Relaxed crystal structures

SrPtBi (F-43m), relaxed in r2SCAN:
{"group": "F-43m", "cell": {"a": 6.984}, "sites": [["Sr", "4a", 0, 0, 0], ["Bi", "4b", 0.5, 0.5, 0.5], ["Pt", "4c", 0.25, 0.25, 0.25]]}

KBaSr2Bi4O12 (P1), relaxed in r2SCAN:
{"group": "P1", "cell": {"a": 6.018, "b": 6.079, "c": 8.521, "alpha": 90.08, "beta": 89.95, "gamma": 90.18}, "sites": [["Sr", "1a", 0.993, 0.03, 0.25], ["Sr", "1a", 0.4918, 0.4399, 0.7498], ["K", "1a", 0.0121, 0.9724, 0.7494], ["Ba", "1a", 0.505, 0.5, 0.2499], ["Bi", "1a", 0.505, -0.02, -0.0043], ["Bi", "1a", 0.0037, 0.4927, 0.5043], ["Bi", "1a", 0.0038, 0.4898, -0.0032], ["Bi", "1a", 0.5059, -0.0181, 0.5003], ["O", "1a", 0.0607, 0.4647, 0.2441], ["O", "1a", 0.9116, 0.4991, 0.7572], ["O", "1a", 0.5679, 0.0185, 0.7444], ["O", "1a", 0.4159, 0.9705, 0.2536], ["O", "1a", 0.7384, 0.2579, 0.0381], ["O", "1a", 0.2963, 0.687, 0.9578], ["O", "1a", 0.2371, 0.224, 0.969], ["O", "1a", 0.794, 0.7653, 0.0496], ["O", "1a", 0.7275, 0.2515, 0.4583], ["O", "1a", 0.3163, 0.6932, 0.5411], ["O", "1a", 0.2435, 0.2114, 0.5265], ["O", "1a", 0.7853, 0.7796, 0.4472]]}

K6SrBi (P4/nmm), relaxed in r2SCAN:
{"group": "P4/nmm", "origin": 1, "cell": {"a": 5.56, "c": 34.515}, "sites": [["Sr", "2a", 0, 0, 0], ["Bi", "2c", 0, 0.5, 0.0555], ["K", "2c", 0, 0.5, 0.9067], ["K", "2c", 0, 0.5, 0.1602], ["K", "2c", 0, 0.5, 0.7606], ["K", "2c", 0, 0.5, 0.3142], ["K", "2c", 0, 0.5, 0.6111], ["K", "2c", 0, 0.5, 0.4631]]}

SrLa2Bi2O2 (I4/mmm), relaxed in r2SCAN:
{"group": "I4/mmm", "cell": {"a": 4.034, "c": 23.42}, "sites": [["Sr", "2a", 0, 0, 0], ["Bi", "4e", 0, 0, 0.404], ["La", "4e", 0, 0, 0.1973], ["O", "4d", 0, 0.5, 0.25]]}

Sr2La4Bi3O4Te (P4/mmm), relaxed in r2SCAN:
{"group": "P4/mmm", "cell": {"a": 4.057, "c": 22.855}, "sites": [["Te", "1a", 0, 0, 0], ["La", "2h", 0.5, 0.5, 0.0921], ["O", "4i", 0, 0.5, 0.1459], ["La", "2g", 0, 0, 0.1994], ["Bi", "2h", 0.5, 0.5, 0.303], ["Sr", "2g", 0, 0, 0.4008], ["Bi", "1d", 0.5, 0.5, 0.5]]}

Sr2Y4Bi3O4Te (P4/mmm), relaxed in r2SCAN:
{"group": "P4/mmm", "cell": {"a": 3.898, "c": 22.116}, "sites": [["Te", "1a", 0, 0, 0], ["Y", "2h", 0.5, 0.5, 0.092], ["O", "4i", 0, 0.5, 0.1414], ["Y", "2g", 0, 0, 0.1905], ["Bi", "2h", 0.5, 0.5, 0.2927], ["Sr", "2g", 0, 0, 0.3962], ["Bi", "1d", 0.5, 0.5, 0.5]]}

Sr2Nd4Y2Bi4O6Te (I4mm), relaxed in r2SCAN:
{"group": "I4mm", "cell": {"a": 3.969, "c": 58.721}, "sites": [["Te", "2a", 0, 0, -0.0003], ["Nd", "2a", 0, 0, 0.5352], ["O", "4b", 0, 0.5, 0.0557], ["Nd", "2a", 0, 0, 0.0762], ["Bi", "2a", 0, 0, 0.6158], ["Y", "2a", 0, 0, 0.1541], ["O", "4b", 0, 0.5, 0.172], ["Y", "2a", 0, 0, 0.6899], ["Bi", "2a", 0, 0, 0.2284], ["Sr", "2a", 0, 0, 0.7672], ["Bi", "2a", 0, 0, 0.3062], ["Sr", "2a", 0, 0, 0.845], ["Bi", "2a", 0, 0, 0.3837], ["Nd", "2a", 0, 0, 0.9233], ["O", "4b", 0, 0.5, 0.4438], ["Nd", "2a", 0, 0, 0.4644]]}

Sr2Nd4Y2Bi4O6Te (I4/mmm), relaxed in r2SCAN:
{"group": "I4/mmm", "cell": {"a": 3.969, "c": 58.737}, "sites": [["Te", "2a", 0, 0, 0], ["Nd", "4e", 0, 0, 0.4646], ["O", "8g", 0, 0.5, 0.056], ["Nd", "4e", 0, 0, 0.0764], ["Bi", "4e", 0, 0, 0.384], ["Sr", "4e", 0, 0, 0.1549], ["Bi", "4e", 0, 0, 0.3064], ["Y", "4e", 0, 0, 0.2321], ["O", "4d", 0, 0.5, 0.25]]}
